Relaxed structures from a DFT study of an O vacancy near the interface of monoclinic ZrO2(001) on amorphous SiO2

They can include metastable forms and reference structures, such as a clean host or a free molecule. Learned potentials proposed many of the starting structures, and made any amorphous part.

A periodic cell (O355Si78Zr100, charge -1, net moment 1 μB), relaxed in HSE06:
533
Lattice="11.6852 11.6515 0 -11.4247 11.6515 0 0 0 26.6745" pbc="T T T"
O 0.559 4.127 0.093
O 2.898 8.719 0.12
O -3.533 8.883 0.108
O 8.022 8.907 0.127
O -8.053 11.43 0.106
O 3.5 11.429 0.111
O 0.673 15.775 0.102
O 3.024 20.369 0.134
O -0.936 1.848 0.151
O 1.198 6.815 0.236
O -0.807 13.487 0.152
O 1.313 18.467 0.241
O -5.182 15.843 0.361
O 6.384 15.847 0.36
O -1.822 5.363 0.539
O 0.602 9.388 0.53
O -8.609 13.962 0.538
O 2.939 13.959 0.545
O 0.727 21.041 0.536
O -3.898 11.928 0.645
O -1.696 17.008 0.56
Zr -5.782 11.487 0.666
Zr 5.766 11.496 0.688
O 7.653 11.931 0.656
O -6.101 7.095 0.836
O 5.469 7.099 0.816
Zr 3.55 6.834 1.01
Zr -1.466 9.082 1.004
Zr 3.664 18.484 1.037
Zr -1.337 20.735 1.011
Zr 0.817 2.259 1.28
Zr -3.704 4.521 1.294
Zr 0.945 13.906 1.285
Zr -3.585 16.173 1.296
Zr -2.224 12.45 1.447
Zr 9.334 12.45 1.444
Zr -6.637 14.872 1.431
Zr 4.926 14.877 1.436
Zr 0.142 5.645 1.621
Zr -9.114 10.194 1.592
Zr 2.437 10.189 1.587
Zr 0.268 17.294 1.629
Zr -4.69 8.059 1.696
Zr 6.868 8.058 1.703
O 3.679 4.937 1.8
O -10.201 11.984 1.82
O 1.349 11.979 1.823
O 3.808 16.58 1.807
O -5.635 9.827 1.908
O 5.916 9.822 1.912
O -3.028 14.364 1.86
O 8.527 14.363 1.857
O -0.814 7.427 2.051
O -0.69 19.074 2.052
O -1.355 10.794 2.433
O 10.201 10.793 2.437
O -5.916 13.128 2.395
O 5.637 13.125 2.395
O -3.758 6.228 2.491
O -3.628 17.877 2.499
O 0.912 3.827 2.581
O -8.244 8.457 2.616
O 3.307 8.451 2.608
O 1.045 15.475 2.59
O -2.857 8.74 2.743
O -0.627 1.763 2.788
O 1.734 6.325 2.841
O 8.699 8.737 2.752
O -7.659 11.054 2.829
O 3.894 11.053 2.826
O -0.498 13.411 2.792
O 1.877 17.982 2.832
O -5.056 15.694 2.88
O 6.499 15.695 2.876
O -1.152 5.17 3.247
O 1.253 9.825 3.298
O -3.229 12.222 3.318
O 8.33 12.224 3.319
O -7.869 14.531 3.256
O 3.694 14.531 3.27
O -1.01 16.823 3.268
O 1.388 21.484 3.301
O -5.613 7.665 3.533
O 5.933 7.658 3.528
Zr 2.656 4.662 3.748
Zr -11.198 11.669 3.71
Zr 0.351 11.661 3.713
Zr 7.343 13.972 3.748
Zr -1.979 7.043 3.753
Zr -6.665 9.446 3.797
Zr 4.882 9.439 3.792
Zr -4.213 13.971 3.75
Zr 2.787 16.312 3.75
Zr -1.844 18.695 3.763
Zr -2.817 10.401 4.134
Zr 8.743 10.402 4.131
Zr -7.42 12.729 4.06
Zr 4.131 12.723 4.063
Zr -0.608 3.402 4.197
Zr -5.185 5.754 4.209
Zr 1.788 8.014 4.171
Zr -0.475 15.044 4.206
Zr -5.05 17.402 4.214
Zr 1.923 19.672 4.172
O 4.37 5.431 4.52
O -4.836 10.127 4.505
O 6.72 10.12 4.495
O -9.467 12.447 4.454
O 2.082 12.446 4.457
O 4.498 17.09 4.517
O -2.619 3.069 4.554
O -0.23 7.599 4.626
O -2.485 14.703 4.566
O -0.093 19.272 4.61
O 1.301 3.688 5.132
O -0.94 10.664 5.083
O 10.623 10.667 5.082
O -5.528 13 5.078
O 6.023 12.999 5.066
O 1.439 15.332 5.146
O -3.286 6.002 5.15
O -7.889 8.343 5.199
O 3.659 8.337 5.198
O -3.149 17.651 5.156
O -0.296 1.492 5.391
O -2.511 8.461 5.404
O -7.119 10.821 5.397
O 4.434 10.81 5.392
O -0.171 13.14 5.398
O -4.744 15.467 5.442
O 6.804 15.466 5.435
O 2.231 17.783 5.449
O -2.372 20.111 5.418
O 2.104 6.13 5.459
O 1.366 9.071 5.945
O -7.808 13.741 5.923
O 3.745 13.726 5.942
O -0.982 4.46 5.985
O -3.213 11.423 5.963
O 8.347 11.42 5.952
O -0.846 16.087 5.999
O 1.506 20.719 5.956
O -5.557 6.659 6.09
O 6.003 6.665 6.088
Zr 1.61 1.761 6.342
Zr 6.34 11.057 6.338
Zr 1.733 13.403 6.347
Zr -3.008 4.098 6.405
Zr 3.965 6.404 6.436
Zr -0.616 8.696 6.398
Zr -5.219 11.065 6.36
Zr -2.873 15.731 6.413
Zr 4.09 18.072 6.431
Zr -0.476 20.346 6.403
Zr 0.773 5.114 6.834
Zr -3.801 7.423 6.83
Zr 3.126 9.731 6.794
Zr -8.42 9.755 6.795
Zr -1.468 12.096 6.773
Zr 10.11 12.079 6.754
Zr -6.076 14.435 6.76
Zr 5.478 14.437 6.753
Zr 0.909 16.765 6.829
Zr -3.662 19.061 6.835
O -4.785 9.211 7.139
O 6.793 9.21 7.138
O 2.168 11.541 7.088
O -9.38 11.56 7.098
O 4.405 4.581 7.183
O -2.373 13.928 7.224
O 9.182 13.921 7.178
O 4.526 16.233 7.179
O -0.099 6.948 7.331
O -0.005 18.572 7.282
O 1.635 3.406 7.725
O -0.614 10.383 7.687
O -5.186 12.731 7.726
O 6.355 12.723 7.688
O -0.475 22.027 7.685
O -2.933 5.726 7.808
O -7.536 8.047 7.805
O 4.021 8.029 7.812
O 1.776 15.051 7.756
O -2.791 17.36 7.811
O 0.11 1.29 8.011
O -6.723 10.623 7.99
O 4.837 10.6 7.976
O 0.245 12.948 8.01
O 7.213 15.312 8.037
O 2.474 5.951 8.098
O -2.118 8.261 8.053
O -4.34 15.299 8.051
O 2.606 17.625 8.082
O -1.979 19.91 8.092
O 1.995 9.367 8.546
O 8.993 11.739 8.544
O -7.146 14.12 8.547
O -2.56 11.756 8.572
O 4.428 14.118 8.581
O 2.154 21.053 8.556
O -0.355 4.744 8.654
O -4.85 7.115 8.721
O 6.724 7.106 8.716
O -0.19 16.409 8.664
Zr 1.101 11.211 8.932
Zr -5.843 8.909 9
Zr 5.738 8.898 8.982
Zr -10.425 11.238 8.965
Zr -3.488 13.554 9.018
Zr 8.095 13.555 8.95
Zr 3.466 15.908 9.025
Zr 3.339 4.247 9.051
Zr -1.24 6.579 9.128
Zr -1.102 18.231 9.135
Zr 4.858 12.268 9.318
Zr 0.134 2.922 9.419
Zr -2.1 9.923 9.394
Zr 9.463 9.944 9.392
Zr -6.709 12.3 9.361
Zr 0.267 14.589 9.434
Zr -4.416 5.28 9.48
Zr 2.514 7.604 9.51
Zr -4.234 16.894 9.474
Zr 2.643 19.296 9.501
O 2.854 11.91 9.706
O -8.701 11.95 9.738
O -4.103 9.635 9.757
O 7.465 9.622 9.777
O -1.887 2.431 9.92
O -6.263 16.624 9.881
O 5.251 16.602 9.895
O -1.722 14.089 9.959
O 0.665 18.836 9.97
O 0.568 7.006 10.094
O -0.206 10.23 10.244
O -0.09 21.906 10.246
O 1.991 3.244 10.292
O 6.747 12.52 10.295
O -2.554 5.448 10.442
O -7.12 7.824 10.425
O 4.472 7.862 10.426
O -4.862 12.554 10.387
O 2.142 14.866 10.352
O -2.382 17.09 10.444
O 0.485 1.022 10.638
O -6.369 10.326 10.575
O 5.198 10.33 10.564
O 0.606 12.656 10.615
O -4.033 15 10.616
O 7.493 14.985 10.58
O 2.94 5.742 10.706
O -1.74 8.013 10.702
O 2.977 17.298 10.677
O -1.637 19.645 10.802
O 4.464 13.291 11.106
O -7.153 13.458 11.06
O 2.133 8.885 11.153
O -2.501 11.052 11.165
O 9.04 11.062 11.186
O 2.244 20.586 11.159
O -0.309 3.782 11.316
O -0.108 15.569 11.298
O -4.633 17.886 11.522
Zr 4.811 6.038 11.599
O -4.829 6.176 11.55
Zr 2.459 12.873 11.585
Zr -2.325 3.654 11.655
Zr -4.418 10.533 11.675
Zr 7.126 10.557 11.657
Zr -9.088 13.003 11.652
Zr -2.19 15.29 11.663
Zr 4.865 17.643 11.67
Zr 0.092 8.349 11.774
Zr 6.28 13.882 11.832
Zr 0.256 19.994 11.769
Zr 1.293 4.889 11.929
Zr 3.883 9.548 11.928
Zr -0.729 11.656 11.886
Zr 10.84 11.656 11.899
Zr -7.685 9.596 11.962
Zr -5.403 13.848 12.019
Zr 1.671 16.286 12.071
O -3.886 8.823 12.376
O 7.59 8.851 12.429
O 3.021 11.215 12.352
O -8.475 11.306 12.351
Zr -2.92 18.776 12.436
Zr -3.059 7.059 12.46
O 5.152 15.54 12.541
O -6.461 15.692 12.569
O 1.592 18.58 12.608
O -0.341 21.587 12.749
O 1.485 7.019 12.765
O -0.456 9.954 12.754
O 2.423 3.135 12.884
O 7.351 12.342 12.94
O -1.722 13.339 12.889
O 9.798 13.292 12.904
O 2.683 14.572 12.905
O -7.557 7.772 13.024
O -4.098 12.262 12.957
O -2.126 5.001 13.108
O 4.043 7.753 13.053
O 5.476 10.617 13.138
O -3.784 14.714 13.129
O 7.775 14.74 13.105
O -2.027 16.647 13.143
O -1.033 7.179 13.167
O -6.01 10.453 13.162
O -10.731 12.298 13.24
O 0.811 12.289 13.239
O -0.857 18.772 13.244
O 3.421 17.092 13.321
Si 3.686 3.856 13.571
O 3.262 5.467 13.575
O -6.498 13.066 13.559
O 4.914 13.279 13.64
Si 4.141 14.795 13.59
Si 2.854 18.588 13.615
Si -0.654 5.558 13.725
Si 2.756 7.017 13.731
Si -3.129 13.343 13.715
Si 8.396 13.367 13.713
O 0.578 16.476 13.683
Si -0.776 17.275 13.981
Si -6.298 11.624 14.267
Si 5.167 11.735 14.267
O 1.739 21.53 14.298
O -3.483 6.983 14.402
O 1.595 9.907 14.364
O -3.26 18.684 14.428
Si -10.694 11.352 14.536
Si 0.805 11.363 14.55
O -7.553 11.049 15.098
O -0.69 11.064 15.15
O 3.896 11.217 15.076
O -7.478 15.066 15.054
O 4.061 15.205 15.109
O 2.435 19.105 15.094
O 2.4 7.544 15.213
O 10.919 11.086 15.152
O -3.21 13.322 15.342
O 8.312 13.344 15.337
O -0.753 5.323 15.393
O 6.243 11.919 15.446
O -5.229 11.796 15.478
O -2.424 9.068 15.63
O -0.939 17.059 15.584
Si 1.772 20.505 15.572
Si 1.668 8.924 15.663
O 9.091 9.175 15.657
Si -3.171 7.626 15.828
O -9.842 12 15.768
O 1.606 12.052 15.805
Si -3.087 19.387 15.851
O 0.236 20.368 16.037
O 0.147 8.761 16.148
Si -1.096 9.819 16.116
Si -0.942 21.493 16.101
Si -8.569 11.15 16.32
Si 2.924 11.272 16.344
Si -4.521 12.984 16.287
Si 7.005 13.046 16.298
O 6.885 7.943 16.505
O -5.438 14.326 16.509
O 6.12 14.401 16.534
Si -6.83 15.165 16.512
O -4.555 7.832 16.618
Si 4.741 15.274 16.557
O -9.044 9.632 16.703
O 4.715 5.101 16.82
O 2.545 9.74 16.762
Si -1.018 5.745 16.933
O -2.284 6.74 16.87
O 4.907 16.848 16.862
O -2.294 18.578 17.041
Si -1.075 17.525 17.122
O 0.3 6.497 17.51
O -7.936 14.548 17.506
O -1.306 10.392 17.595
O 10.358 10.388 17.6
O -7.951 11.899 17.601
O 3.592 12.043 17.58
O 3.646 14.682 17.579
O 0.293 18.239 17.605
O 4.667 7.68 17.689
O -6.861 7.763 17.682
O 7.332 12.4 17.743
O -4.183 12.407 17.764
Si 6.149 8.349 17.863
Si -5.349 8.352 17.895
Si 4.264 6.13 17.995
O -5.118 9.938 17.98
O 6.336 9.944 17.991
Si 4.359 17.885 17.986
O -1.29 4.595 18.108
O 2.772 17.799 18.192
O 2.703 6.043 18.331
O -1.306 16.364 18.274
Si -8.333 13.265 18.385
Si 3.229 13.381 18.419
O 1.519 1.586 18.726
Si 1.22 6.412 18.825
Si -4.457 11.17 18.794
Si 7.066 11.158 18.776
O 1.658 13.353 18.751
Si 1.326 18.095 18.829
Si -1.428 10.712 19.157
Si 10.132 10.691 19.154
O 5.112 5.634 19.273
O -4.871 7.749 19.334
O 6.713 7.726 19.263
O 5.084 17.4 19.343
O 8.523 10.787 19.407
O -3.017 10.835 19.484
O -0.606 12.064 19.469
O 10.909 12.054 19.524
Si -0.736 4.376 19.646
O 1.235 7.806 19.629
O -7.427 13.358 19.704
O 4.142 13.4 19.733
Si -0.608 16.062 19.739
O 1.379 19.446 19.695
O 0.607 5.272 19.793
O 0.787 16.893 19.774
Si 0.399 1.444 19.889
O -5.557 11.482 19.938
O 6.005 11.506 19.943
Si 0.526 13.128 19.89
O -0.346 2.859 20.009
O -0.733 9.534 20.031
O -0.262 14.52 20.037
O -0.613 21.167 20.044
Si 6.216 6.446 20.112
Si -5.416 6.471 20.152
O -4.207 5.441 20.362
O -3.957 17.141 20.393
Si 0.711 9.004 20.55
O -9.73 10.19 20.519
O 1.833 10.186 20.498
Si 0.834 20.66 20.58
Si -6.584 12.443 20.723
Si 4.969 12.451 20.735
O -1.779 4.808 20.818
O -1.555 16.497 20.985
O -10.238 12.625 21.248
O 1.311 12.624 21.238
Si -3.2 4.993 21.538
O 5.497 6.837 21.522
O -6.065 6.854 21.592
Si -9.335 11.315 21.633
Si 2.213 11.309 21.617
O -7.733 11.641 21.584
O 3.814 11.637 21.571
O -5.597 13.407 21.553
O 5.946 13.392 21.596
Si -3.021 16.669 21.616
O 0.57 8.558 22.109
O -6.149 15.891 22.08
O 5.386 15.887 22.102
O 0.685 20.223 22.138
O 7.904 15.24 22.172
O -3.636 15.255 22.196
Si -5.145 14.671 22.429
Si 6.399 14.672 22.445
Si 5.096 5.747 22.65
O -3.188 6.18 22.675
Si 5.22 17.389 22.691
O -3.038 17.85 22.751
O -9.796 10.687 23.079
O 1.752 10.679 23.06
O 3.611 5.87 23.218
O 3.737 17.522 23.255
Si 0.779 9.412 23.47
Si 0.911 21.078 23.493
O -5.449 5.892 23.937
O -5.338 17.575 23.914
Si -4.037 6.644 24.001
O -0.647 9.915 24.019
O -5.336 14.132 23.953
O 6.223 14.153 23.978
Si -3.924 18.312 24.047
O -0.512 21.582 24.047
O -4.293 8.217 24.277
O 7.249 8.232 24.311
O -1.179 12.351 24.438
O 10.368 12.365 24.444
O -0.2 3.007 24.523
O 1.765 4.678 24.458
O -0.076 14.651 24.529
O 1.872 16.342 24.474
O -3.147 10.47 24.558
O 8.405 10.484 24.57
Si 3.269 5.198 24.661
O 1.361 8.494 24.668
O -7.859 13.116 24.677
O 3.7 13.114 24.685
Si 3.38 16.848 24.691
O 1.493 20.149 24.681
O -0.689 5.545 24.846
Si -1.626 10.85 24.881
Si 9.925 10.866 24.895
O -0.599 17.181 24.857
Si -6.572 14.103 24.977
Si 4.979 14.108 24.993
O -7.209 15.576 25.02
O 4.324 15.574 25.049
Si 0.376 4.383 25.159
Si 0.483 16.032 25.169
Si -0.341 1.628 25.308
O -3.258 6.07 25.299
Si -4.157 9.458 25.337
Si -0.211 13.268 25.308
Si 7.393 9.481 25.358
O -3.171 17.727 25.359
O -10.263 12.732 25.748
O 1.292 12.726 25.747
O 3.477 6.235 25.826
Si -1.745 6.26 25.838
O -5.485 10.26 25.764
O 6.063 10.28 25.776
Si -1.638 17.907 25.86
O 3.591 17.884 25.854
O -1.307 7.771 26.091
Si -8.629 12.761 26.065
Si 2.924 12.76 26.07
O -1.195 19.419 26.098
Si 1.4 8.298 26.272
Si 1.527 19.949 26.283
O -6.144 13.508 26.439
O -1.491 10.832 26.498
O 10.061 10.848 26.512
O 5.408 13.513 26.453
